Relaxed structures from a DFT study of O at the Σ9 (221)[1-10] symmetric tilt grain boundary in fcc Ir

They can include metastable forms and reference structures, such as a clean host or a free molecule. Learned potentials proposed many of the starting structures, and made any amorphous part.

A periodic cell (Ir152O), relaxed in r2SCAN with the first 24 atoms held:
153
Lattice="5.4376 8.1564 0 -5.4376 8.1564 0 0 0 24.9579" pbc="T T T"
Ir -3.399 6.175 0.545
Ir -0.68 6.175 0.545
Ir 2.039 6.175 0.545
Ir -0.68 14.331 0.545
Ir -4.758 8.354 1.165
Ir -2.039 8.355 1.165
Ir 0.68 8.355 1.165
Ir 3.399 8.355 1.165
Ir -0.68 2.534 1.722
Ir -3.399 10.689 1.722
Ir -0.68 10.69 1.722
Ir 2.039 10.69 1.722
Ir -2.039 6.612 23.236
Ir 0.68 6.612 23.236
Ir 3.399 6.612 23.236
Ir 0.68 14.768 23.236
Ir -0.68 4.277 23.792
Ir 2.039 4.277 23.792
Ir -0.68 12.433 23.792
Ir 2.039 12.433 23.792
Ir 0.68 2.096 24.413
Ir -2.039 10.253 24.413
Ir 0.68 10.253 24.413
Ir 3.399 10.253 24.413
Ir -2.04 4.754 2.396
Ir 0.679 4.755 2.396
Ir -2.04 12.911 2.397
Ir 0.679 12.911 2.397
Ir -3.398 7.019 3.048
Ir -0.68 7.018 3.047
Ir 2.039 7.019 3.049
Ir -0.679 15.174 3.047
Ir 0.679 1.137 3.665
Ir -2.038 9.294 3.665
Ir 0.681 9.293 3.67
Ir 3.398 9.293 3.67
Ir -0.68 3.392 4.295
Ir 2.039 3.39 4.295
Ir -0.679 11.547 4.295
Ir 2.039 11.547 4.297
Ir -2.04 5.662 4.963
Ir 0.679 5.66 4.962
Ir 3.398 5.659 4.962
Ir 0.679 13.819 4.963
Ir -3.398 7.946 5.585
Ir -0.681 7.941 5.585
Ir 2.04 7.941 5.592
Ir 4.76 7.941 5.585
Ir 0.678 2.027 6.22
Ir -2.037 10.184 6.22
Ir 0.681 10.186 6.226
Ir 3.397 10.186 6.226
Ir -0.684 4.278 6.856
Ir 2.039 4.274 6.859
Ir -0.676 12.433 6.855
Ir 2.039 12.435 6.858
Ir -2.037 6.555 7.494
Ir 0.679 6.559 7.485
Ir 3.401 6.559 7.486
Ir 0.678 14.711 7.493
Ir -3.398 8.822 8.149
Ir -0.677 8.82 8.149
Ir 4.756 8.819 8.149
Ir 2.039 8.822 8.157
Ir 0.679 2.921 8.761
Ir -2.037 11.077 8.761
Ir 0.684 11.084 8.779
Ir 3.395 11.084 8.778
Ir -3.399 5.204 9.411
Ir -0.681 5.203 9.409
Ir 2.039 5.209 9.392
Ir -0.678 13.359 9.409
Ir -4.757 7.462 10.065
Ir -2.039 7.462 10.065
Ir 0.681 7.461 10.064
Ir 3.399 7.461 10.063
Ir -0.705 1.531 10.692
Ir -3.398 9.689 10.697
Ir -0.653 9.687 10.693
Ir 2.04 9.695 10.727
Ir 0.648 3.873 11.233
Ir -2.009 12.03 11.233
Ir -2.045 3.865 11.301
Ir 0.685 12.021 11.302
Ir -3.398 6.049 11.93
Ir -0.674 6.041 11.933
Ir 2.039 6.05 11.928
Ir -0.686 14.197 11.933
Ir 0.534 1.87 12.924
Ir -1.893 10.028 12.926
Ir 0.697 10.108 13.016
Ir 3.383 10.11 13.016
O 2.038 3.146 13.165
Ir -3.398 7.943 13.657
Ir -0.658 7.913 13.682
Ir 2.039 7.929 13.669
Ir 4.737 7.912 13.684
Ir -2.038 5.619 14.206
Ir 0.673 5.633 14.237
Ir 3.402 5.633 14.237
Ir 0.674 13.775 14.204
Ir -0.695 3.391 14.893
Ir -0.666 11.546 14.895
Ir 2.039 11.542 14.876
Ir 2.038 3.487 15.084
Ir 0.683 1.133 15.533
Ir -2.043 9.291 15.533
Ir 0.681 9.287 15.548
Ir 3.398 9.286 15.548
Ir -3.399 7.016 16.166
Ir -0.687 7.017 16.186
Ir 2.039 7.016 16.181
Ir -0.673 15.173 16.186
Ir -2.048 4.756 16.791
Ir 0.652 4.774 16.832
Ir -2.011 12.93 16.831
Ir 0.688 12.912 16.791
Ir -0.683 2.486 17.464
Ir -3.398 10.634 17.493
Ir -0.676 10.643 17.465
Ir 2.039 10.647 17.464
Ir -4.754 8.369 18.096
Ir -2.044 8.368 18.096
Ir 0.678 8.364 18.095
Ir 3.398 8.364 18.096
Ir -3.398 6.114 18.725
Ir -0.687 6.121 18.74
Ir 2.039 6.121 18.74
Ir -0.674 14.278 18.739
Ir -2.04 3.87 19.365
Ir 0.678 3.871 19.373
Ir -2.038 12.027 19.373
Ir 0.681 12.027 19.365
Ir -0.68 1.587 19.993
Ir -3.399 9.737 20.02
Ir -0.681 9.744 19.993
Ir 2.039 9.742 19.989
Ir -4.754 7.48 20.666
Ir -2.044 7.481 20.666
Ir 0.677 7.476 20.662
Ir 3.399 7.475 20.663
Ir -3.399 5.219 21.284
Ir -0.683 5.219 21.288
Ir 2.039 5.22 21.29
Ir -0.677 13.375 21.289
Ir 0.68 2.944 21.909
Ir -2.038 11.101 21.91
Ir 0.681 11.101 21.906
Ir 3.398 11.101 21.906
Ir -3.398 8.834 22.58
Ir -0.679 8.837 22.563
Ir 2.039 8.836 22.558
Ir 4.758 8.836 22.564

A periodic cell (Ir151O), relaxed in r2SCAN with the first 24 atoms held:
152
Lattice="5.4376 8.1564 0 -5.4376 8.1564 0 0 0 24.9579" pbc="T T T"
Ir -3.399 6.175 0.545
Ir -0.68 6.175 0.545
Ir 2.039 6.175 0.545
Ir -0.68 14.331 0.545
Ir -4.758 8.354 1.165
Ir -2.039 8.355 1.165
Ir 0.68 8.355 1.165
Ir 3.399 8.355 1.165
Ir -0.68 2.534 1.722
Ir -3.399 10.689 1.722
Ir -0.68 10.69 1.722
Ir 2.039 10.69 1.722
Ir -2.039 6.612 23.236
Ir 0.68 6.612 23.236
Ir 3.399 6.612 23.236
Ir 0.68 14.768 23.236
Ir -0.68 4.277 23.792
Ir 2.039 4.277 23.792
Ir -0.68 12.433 23.792
Ir 2.039 12.433 23.792
Ir 0.68 2.096 24.413
Ir -2.039 10.253 24.413
Ir 0.68 10.253 24.413
Ir 3.399 10.253 24.413
Ir -2.039 4.753 2.402
Ir 0.679 4.755 2.404
Ir -2.04 12.908 2.401
Ir 0.679 12.912 2.404
Ir -3.396 7.019 3.058
Ir -0.681 7.02 3.058
Ir 2.039 7.018 3.054
Ir -0.679 15.175 3.054
Ir 0.68 1.136 3.676
Ir -2.039 9.294 3.696
Ir 0.678 9.293 3.676
Ir 3.398 9.292 3.677
Ir -0.679 3.39 4.305
Ir 2.039 3.39 4.302
Ir -0.68 11.547 4.303
Ir 2.037 11.546 4.306
Ir -2.04 5.656 4.974
Ir 0.679 5.658 4.972
Ir 3.398 5.655 4.976
Ir 0.679 13.814 4.972
Ir -3.407 7.936 5.613
Ir -0.671 7.936 5.612
Ir 2.041 7.942 5.598
Ir 4.758 7.942 5.599
Ir 0.681 2.031 6.24
Ir -2.038 10.19 6.239
Ir 0.679 10.187 6.24
Ir 3.398 10.186 6.241
Ir -0.68 4.276 6.875
Ir 2.044 4.274 6.883
Ir -0.685 12.431 6.883
Ir 2.039 12.433 6.875
Ir -2.038 6.573 7.5
Ir 0.681 6.562 7.503
Ir 3.4 6.55 7.501
Ir 0.681 14.718 7.504
Ir -3.393 8.841 8.182
Ir -0.684 8.84 8.181
Ir 2.036 8.825 8.175
Ir 4.761 8.826 8.176
Ir 0.697 2.929 8.804
Ir 0.662 11.088 8.804
Ir 3.399 11.077 8.8
Ir -2.04 11.1 8.851
Ir -3.394 5.21 9.409
Ir -0.684 5.21 9.408
Ir 2.044 5.192 9.423
Ir -0.683 13.347 9.424
Ir 3.399 7.443 10.045
Ir -4.761 7.461 10.095
Ir -2.039 7.471 10.063
Ir 0.682 7.46 10.094
Ir -0.674 1.516 10.763
Ir -3.398 9.722 10.763
Ir -0.679 9.719 10.767
Ir 2.034 9.672 10.763
Ir 0.634 3.848 11.269
Ir -2.039 3.885 11.308
Ir 0.725 12.003 11.268
Ir 2.012 6.011 11.909
Ir -3.401 6.055 11.926
Ir -0.679 6.055 11.925
Ir -0.652 14.171 11.909
O -2.036 12.794 12.438
Ir 0.691 2.003 13.016
Ir -2.038 10.174 12.966
Ir 0.67 10.159 13.017
Ir 3.399 10.151 13.019
Ir -3.395 7.978 13.624
Ir -0.685 7.977 13.624
Ir 2.031 7.978 13.612
Ir 4.765 7.979 13.612
Ir -2.041 5.636 14.195
Ir 3.395 5.606 14.233
Ir 0.646 5.652 14.224
Ir 0.71 13.806 14.224
Ir -0.684 3.409 14.878
Ir 2.026 3.393 14.902
Ir -0.667 11.55 14.902
Ir 2.041 11.565 14.879
Ir 0.68 1.145 15.526
Ir -2.04 9.297 15.528
Ir 0.678 9.302 15.526
Ir 3.397 9.286 15.512
Ir 2.043 7.013 16.142
Ir -0.684 15.17 16.142
Ir -3.401 7.027 16.16
Ir -0.678 7.028 16.16
Ir -2.04 4.766 16.785
Ir 0.675 4.764 16.784
Ir -2.04 12.914 16.8
Ir 0.683 12.92 16.785
Ir -0.684 2.492 17.448
Ir 2.043 10.648 17.448
Ir -3.401 10.65 17.461
Ir -0.678 10.65 17.461
Ir -4.757 8.372 18.082
Ir -2.04 8.37 18.071
Ir 0.677 8.373 18.082
Ir 3.398 8.367 18.072
Ir -3.4 6.123 18.717
Ir -0.68 6.123 18.717
Ir 2.037 6.125 18.714
Ir -0.679 14.281 18.715
Ir -2.04 3.875 19.353
Ir 0.677 3.875 19.354
Ir -2.039 12.034 19.354
Ir 0.682 12.032 19.354
Ir -0.682 1.59 19.979
Ir -3.399 9.749 19.985
Ir -0.679 9.748 19.985
Ir 2.04 9.747 19.98
Ir 3.398 7.477 20.649
Ir -4.759 7.48 20.652
Ir -2.04 7.482 20.652
Ir 0.679 7.479 20.652
Ir -3.398 5.223 21.277
Ir -0.681 5.223 21.277
Ir 2.037 5.223 21.276
Ir -0.68 13.379 21.277
Ir 0.68 2.946 21.902
Ir -2.039 11.102 21.9
Ir 0.68 11.103 21.902
Ir 3.399 11.104 21.901
Ir -3.398 8.836 22.556
Ir -0.679 8.837 22.556
Ir 2.04 8.839 22.553
Ir 4.758 8.838 22.552

A periodic cell (Ir152O), relaxed in r2SCAN with the first 24 atoms held:
153
Lattice="5.4376 8.1564 0 -5.4376 8.1564 0 0 0 24.9579" pbc="T T T"
Ir -3.399 6.175 0.545
Ir -0.68 6.175 0.545
Ir 2.039 6.175 0.545
Ir -0.68 14.331 0.545
Ir -4.758 8.354 1.165
Ir -2.039 8.355 1.165
Ir 0.68 8.355 1.165
Ir 3.399 8.355 1.165
Ir -0.68 2.534 1.722
Ir -3.399 10.689 1.722
Ir -0.68 10.69 1.722
Ir 2.039 10.69 1.722
Ir -2.039 6.612 23.236
Ir 0.68 6.612 23.236
Ir 3.399 6.612 23.236
Ir 0.68 14.768 23.236
Ir -0.68 4.277 23.792
Ir 2.039 4.277 23.792
Ir -0.68 12.433 23.792
Ir 2.039 12.433 23.792
Ir 0.68 2.096 24.413
Ir -2.039 10.253 24.413
Ir 0.68 10.253 24.413
Ir 3.399 10.253 24.413
Ir -2.039 4.754 2.391
Ir 0.68 4.757 2.397
Ir -2.04 12.913 2.396
Ir 0.679 12.911 2.39
Ir -3.398 7.017 3.037
Ir -0.678 7.021 3.046
Ir 2.039 7.021 3.049
Ir -0.68 15.178 3.046
Ir 0.678 1.138 3.664
Ir -2.037 9.294 3.664
Ir 0.681 9.296 3.666
Ir 3.397 9.296 3.666
Ir -0.681 3.393 4.294
Ir 2.039 3.393 4.291
Ir -0.679 11.549 4.293
Ir 2.039 11.549 4.293
Ir 0.684 13.82 4.95
Ir -2.045 5.664 4.95
Ir 0.679 5.661 4.963
Ir 3.398 5.661 4.963
Ir -3.399 7.943 5.565
Ir -0.677 7.945 5.585
Ir 2.04 7.946 5.59
Ir 4.756 7.944 5.584
Ir 0.676 2.033 6.214
Ir -2.036 10.19 6.214
Ir 0.68 10.188 6.223
Ir 3.398 10.188 6.223
Ir -0.69 4.288 6.848
Ir -0.671 12.444 6.848
Ir 2.039 4.283 6.855
Ir 2.039 12.431 6.857
Ir -2.038 6.559 7.472
Ir 0.681 6.568 7.485
Ir 3.398 6.567 7.485
Ir 0.68 14.715 7.472
Ir -3.398 8.809 8.097
Ir -0.676 8.825 8.153
Ir 2.04 8.829 8.166
Ir 4.755 8.826 8.153
Ir 0.666 2.941 8.749
Ir -2.025 11.096 8.75
Ir 0.681 11.084 8.777
Ir 3.397 11.084 8.778
Ir -3.399 5.208 9.394
Ir -0.683 5.21 9.397
Ir 2.04 5.215 9.396
Ir -0.678 13.366 9.397
Ir -4.761 7.458 10.052
Ir -2.036 7.459 10.052
Ir 0.676 7.468 10.07
Ir 3.404 7.469 10.069
Ir -3.4 9.727 10.502
Ir -0.692 1.535 10.753
Ir -0.668 9.691 10.752
Ir 2.039 9.687 10.761
Ir -2.041 3.867 11.283
Ir 0.68 3.875 11.262
Ir -2.04 12.031 11.261
Ir 0.68 12.023 11.281
Ir -3.399 6.015 11.927
Ir -0.679 6.048 11.929
Ir 2.038 6.042 11.93
Ir -0.681 14.204 11.929
O -3.397 9.269 12.428
Ir 0.699 10.155 13.034
Ir 3.379 10.157 13.034
Ir 0.471 2.162 13.1
Ir -1.829 10.319 13.101
Ir 2.039 7.964 13.649
Ir -0.673 7.946 13.666
Ir 4.752 7.946 13.668
Ir -3.398 7.785 13.769
Ir -2.033 5.609 14.228
Ir 0.682 5.627 14.213
Ir 3.392 5.627 14.213
Ir 0.67 13.766 14.228
Ir -0.7 3.42 14.947
Ir 2.038 3.395 14.899
Ir -0.662 11.577 14.948
Ir 2.039 11.552 14.922
Ir 0.692 1.117 15.562
Ir -2.051 9.274 15.562
Ir 0.678 9.285 15.552
Ir 3.4 9.285 15.551
Ir -3.4 7.008 16.219
Ir -0.676 7.016 16.176
Ir 2.039 7.013 16.168
Ir -0.685 15.172 16.176
Ir -2.053 4.772 16.834
Ir 0.671 4.766 16.813
Ir -2.032 12.923 16.812
Ir 0.693 12.929 16.833
Ir -0.683 2.494 17.479
Ir -3.398 10.648 17.465
Ir -0.676 10.649 17.48
Ir 2.039 10.644 17.477
Ir -4.76 8.358 18.109
Ir -2.039 8.358 18.108
Ir 0.68 8.364 18.099
Ir 3.396 8.364 18.099
Ir -0.678 6.117 18.738
Ir 2.038 6.118 18.732
Ir -0.682 14.273 18.738
Ir -3.399 6.118 18.786
Ir -2.039 3.87 19.376
Ir 0.681 3.869 19.369
Ir -2.041 12.026 19.369
Ir 0.679 12.027 19.376
Ir -0.68 1.584 20
Ir -3.399 9.744 19.996
Ir -0.679 9.739 20.001
Ir 2.039 9.74 19.997
Ir -4.761 7.478 20.669
Ir -2.038 7.478 20.669
Ir 0.68 7.478 20.666
Ir 3.397 7.478 20.667
Ir -3.399 5.214 21.304
Ir -0.678 5.22 21.292
Ir 2.038 5.22 21.287
Ir -0.683 13.377 21.292
Ir 0.68 2.944 21.908
Ir -2.039 11.1 21.907
Ir 0.68 11.098 21.911
Ir 3.399 11.099 21.911
Ir -3.398 8.838 22.567
Ir -0.679 8.836 22.568
Ir 2.04 8.835 22.568
Ir 4.758 8.836 22.568

A periodic cell (Ir151O), relaxed in r2SCAN with the first 24 atoms held:
152
Lattice="5.4376 8.1564 0 -5.4376 8.1564 0 0 0 24.9579" pbc="T T T"
Ir -3.399 6.175 0.545
Ir -0.68 6.175 0.545
Ir 2.039 6.175 0.545
Ir -0.68 14.331 0.545
Ir -4.758 8.354 1.165
Ir -2.039 8.355 1.165
Ir 0.68 8.355 1.165
Ir 3.399 8.355 1.165
Ir -0.68 2.534 1.722
Ir -3.399 10.689 1.722
Ir -0.68 10.69 1.722
Ir 2.039 10.69 1.722
Ir -2.039 6.612 23.236
Ir 0.68 6.612 23.236
Ir 3.399 6.612 23.236
Ir 0.68 14.768 23.236
Ir -0.68 4.277 23.792
Ir 2.039 4.277 23.792
Ir -0.68 12.433 23.792
Ir 2.039 12.433 23.792
Ir 0.68 2.096 24.413
Ir -2.039 10.253 24.413
Ir 0.68 10.253 24.413
Ir 3.399 10.253 24.413
Ir -2.039 4.762 2.408
Ir 0.679 4.762 2.408
Ir -2.037 12.921 2.415
Ir 0.677 12.922 2.415
Ir -3.398 7.031 3.059
Ir -0.679 7.032 3.059
Ir 2.039 7.031 3.059
Ir -0.68 15.191 3.057
Ir 0.68 1.154 3.682
Ir -2.039 9.31 3.688
Ir 0.68 9.31 3.688
Ir 3.398 9.31 3.682
Ir -0.68 3.412 4.309
Ir 2.037 3.409 4.313
Ir -0.68 11.574 4.329
Ir 2.04 11.565 4.312
Ir -2.042 5.683 4.981
Ir 0.68 5.684 4.981
Ir 3.399 5.689 4.984
Ir 0.678 13.846 4.984
Ir -3.397 7.968 5.616
Ir -0.679 7.966 5.616
Ir 2.039 7.968 5.615
Ir 4.758 7.967 5.612
Ir 0.685 2.059 6.246
Ir 3.393 10.216 6.246
Ir -2.038 10.215 6.251
Ir 0.678 10.214 6.251
Ir -0.68 4.311 6.876
Ir 2.045 4.313 6.883
Ir -0.68 12.473 6.896
Ir 2.032 12.469 6.883
Ir -2.044 6.59 7.517
Ir 0.685 6.589 7.516
Ir 3.401 6.601 7.532
Ir 0.678 14.758 7.533
Ir -3.408 8.852 8.207
Ir -0.679 8.87 8.187
Ir 2.05 8.85 8.206
Ir 4.758 8.888 8.157
Ir 0.69 2.982 8.797
Ir -2.033 11.133 8.827
Ir 0.672 11.133 8.825
Ir 3.388 11.138 8.797
Ir -0.68 5.241 9.427
Ir -0.68 13.376 9.45
Ir -3.422 5.235 9.46
Ir 2.062 5.236 9.461
Ir -2.041 7.512 10.078
Ir 0.681 7.513 10.079
Ir -4.762 7.527 10.166
Ir 3.405 7.523 10.164
Ir -0.68 1.656 10.693
Ir -3.39 9.77 10.754
Ir -0.679 9.757 10.754
Ir 2.032 9.768 10.754
Ir -2.034 3.901 11.333
Ir 0.674 3.901 11.332
Ir -2.023 12.141 11.406
Ir 0.664 12.13 11.397
O 4.758 7.18 11.682
Ir -3.352 6.079 11.934
Ir -0.681 6.092 11.929
Ir 1.987 6.082 11.933
Ir 0.67 1.943 13.007
Ir -2.038 10.108 13.015
Ir 0.68 10.108 13.016
Ir 3.408 10.1 13.007
Ir -3.4 7.925 13.645
Ir 2.038 7.924 13.647
Ir 4.756 7.858 13.576
Ir -0.682 7.94 13.661
Ir 3.409 5.544 14.106
Ir 0.667 13.707 14.117
Ir -2.038 5.577 14.192
Ir 0.673 5.577 14.192
Ir -0.681 3.358 14.874
Ir 2.03 3.36 14.873
Ir -0.681 11.533 14.866
Ir 2.044 11.517 14.874
Ir 0.666 1.088 15.513
Ir 3.412 9.244 15.513
Ir -2.04 9.262 15.531
Ir 0.678 9.262 15.531
Ir -3.404 6.974 16.137
Ir 2.043 6.973 16.137
Ir -0.68 15.106 16.081
Ir -0.68 6.981 16.152
Ir -2.041 4.728 16.778
Ir 0.68 4.729 16.778
Ir -2.041 12.884 16.772
Ir 0.681 12.883 16.773
Ir -0.68 2.46 17.445
Ir -3.404 10.615 17.44
Ir -0.681 10.624 17.441
Ir 2.045 10.614 17.44
Ir -4.764 8.327 18.061
Ir -2.044 8.335 18.067
Ir 0.684 8.335 18.067
Ir 3.403 8.327 18.061
Ir -3.401 6.094 18.709
Ir -0.68 6.093 18.714
Ir 2.041 6.093 18.709
Ir -0.68 14.249 18.708
Ir -2.041 12.006 19.341
Ir 0.681 12.006 19.341
Ir -2.037 3.849 19.351
Ir 0.678 3.849 19.351
Ir -0.681 1.564 19.973
Ir -3.402 9.72 19.97
Ir -0.68 9.719 19.968
Ir 2.041 9.721 19.971
Ir -4.759 7.458 20.644
Ir -2.04 7.459 20.648
Ir 0.68 7.459 20.648
Ir 3.398 7.458 20.645
Ir -3.4 5.205 21.275
Ir -0.68 5.206 21.276
Ir 2.039 5.205 21.275
Ir -0.681 13.362 21.271
Ir 0.68 2.933 21.897
Ir -2.04 11.089 21.891
Ir 0.681 11.089 21.89
Ir 3.398 11.089 21.897
Ir -3.398 8.829 22.55
Ir -0.679 8.83 22.548
Ir 4.759 8.829 22.55
Ir 2.04 8.829 22.55

A periodic cell (Ir152O), relaxed in r2SCAN with the first 24 atoms held:
153
Lattice="5.4376 8.1564 0 -5.4376 8.1564 0 0 0 24.9579" pbc="T T T"
Ir -3.399 6.175 0.545
Ir -0.68 6.175 0.545
Ir 2.039 6.175 0.545
Ir -0.68 14.331 0.545
Ir -4.758 8.354 1.165
Ir -2.039 8.355 1.165
Ir 0.68 8.355 1.165
Ir 3.399 8.355 1.165
Ir -0.68 2.534 1.722
Ir -3.399 10.689 1.722
Ir -0.68 10.69 1.722
Ir 2.039 10.69 1.722
Ir -2.039 6.612 23.236
Ir 0.68 6.612 23.236
Ir 3.399 6.612 23.236
Ir 0.68 14.768 23.236
Ir -0.68 4.277 23.792
Ir 2.039 4.277 23.792
Ir -0.68 12.433 23.792
Ir 2.039 12.433 23.792
Ir 0.68 2.096 24.413
Ir -2.039 10.253 24.413
Ir 0.68 10.253 24.413
Ir 3.399 10.253 24.413
Ir -2.04 4.752 2.4
Ir 0.679 4.75 2.387
Ir -2.039 12.906 2.386
Ir 0.68 12.909 2.4
Ir -3.398 7.015 3.051
Ir -0.68 7.015 3.051
Ir 2.039 7.012 3.05
Ir -0.679 15.171 3.05
Ir 0.68 1.133 3.669
Ir -2.04 9.289 3.669
Ir 0.679 9.289 3.67
Ir 3.399 9.288 3.67
Ir -0.679 3.384 4.296
Ir 2.039 3.387 4.287
Ir -0.681 11.541 4.296
Ir 2.039 11.54 4.3
Ir -2.04 5.65 4.968
Ir 0.679 5.645 4.954
Ir 3.397 5.646 4.954
Ir 0.679 13.805 4.967
Ir -3.398 7.934 5.592
Ir -0.681 7.933 5.589
Ir 2.039 7.931 5.586
Ir 4.76 7.933 5.589
Ir 0.679 2.018 6.228
Ir -2.038 10.174 6.228
Ir 0.679 10.179 6.228
Ir 3.4 10.178 6.228
Ir -0.682 4.265 6.861
Ir 2.039 4.259 6.856
Ir -0.679 12.421 6.86
Ir 2.039 12.42 6.872
Ir -2.043 6.55 7.489
Ir 0.674 6.541 7.473
Ir 3.406 6.54 7.473
Ir 0.686 14.706 7.489
Ir 2.04 8.804 8.128
Ir -3.399 8.816 8.164
Ir -0.686 8.813 8.157
Ir 4.764 8.811 8.156
Ir 0.678 2.902 8.779
Ir -2.036 11.059 8.779
Ir 0.682 11.063 8.792
Ir 3.397 11.065 8.792
Ir -3.399 5.193 9.409
Ir -0.683 5.187 9.402
Ir 2.038 5.166 9.369
Ir -0.677 13.344 9.402
Ir 0.633 7.419 9.98
Ir 3.446 7.419 9.98
Ir -4.748 7.452 10.079
Ir -2.049 7.454 10.079
Ir 2.039 9.707 10.721
Ir -0.672 1.507 10.765
Ir -3.398 9.663 10.766
Ir -0.687 9.662 10.768
Ir 0.674 3.839 11.284
Ir -2.038 3.862 11.283
Ir -2.036 11.995 11.284
Ir 0.678 12.018 11.283
Ir 2.038 5.925 11.913
Ir -3.399 6.038 11.938
Ir -0.683 6.019 11.939
O 2.031 7.971 11.856
Ir -0.678 14.175 11.939
Ir 0.681 2.002 13.035
Ir -2.039 10.16 13.035
Ir 0.663 10.222 13.061
Ir 3.417 10.22 13.06
Ir -3.4 7.976 13.64
Ir -0.684 7.975 13.647
Ir 4.76 7.975 13.648
Ir 2.038 8.042 13.785
Ir -2.039 5.658 14.219
Ir 0.669 5.659 14.23
Ir 3.406 5.66 14.231
Ir 0.676 13.814 14.219
Ir -0.675 3.428 14.903
Ir 2.038 3.427 14.895
Ir -0.686 11.585 14.903
Ir 2.038 11.59 14.9
Ir 0.685 1.157 15.548
Ir -2.046 9.313 15.547
Ir 0.667 9.331 15.576
Ir 3.41 9.33 15.576
Ir -3.399 7.04 16.166
Ir -0.682 7.041 16.166
Ir 2.038 7.027 16.19
Ir -0.677 15.197 16.167
Ir -2.039 4.785 16.801
Ir 0.68 4.783 16.799
Ir -2.04 12.939 16.8
Ir 0.679 12.941 16.801
Ir -0.677 2.51 17.472
Ir -3.4 10.666 17.467
Ir -0.684 10.667 17.471
Ir 2.038 10.671 17.473
Ir -4.757 8.379 18.095
Ir -2.041 8.379 18.094
Ir 0.678 8.375 18.102
Ir 3.398 8.375 18.101
Ir -3.399 6.132 18.727
Ir -0.678 6.133 18.732
Ir -0.682 14.289 18.732
Ir 2.039 6.129 18.759
Ir -2.038 3.885 19.364
Ir 0.683 3.887 19.369
Ir -2.043 12.044 19.37
Ir 0.678 12.042 19.364
Ir -0.678 1.598 19.992
Ir -3.399 9.756 19.992
Ir -0.682 9.755 19.992
Ir 2.039 9.754 19.994
Ir -4.758 7.486 20.661
Ir -2.041 7.485 20.662
Ir 0.678 7.486 20.665
Ir 3.4 7.487 20.665
Ir -3.399 5.227 21.284
Ir -0.682 5.227 21.288
Ir 2.038 5.227 21.297
Ir -0.679 13.384 21.288
Ir 0.68 2.949 21.909
Ir -2.039 11.105 21.908
Ir 0.68 11.107 21.906
Ir 3.399 11.107 21.906
Ir -3.398 8.84 22.562
Ir -0.68 8.841 22.562
Ir 2.04 8.842 22.562
Ir 4.759 8.84 22.562
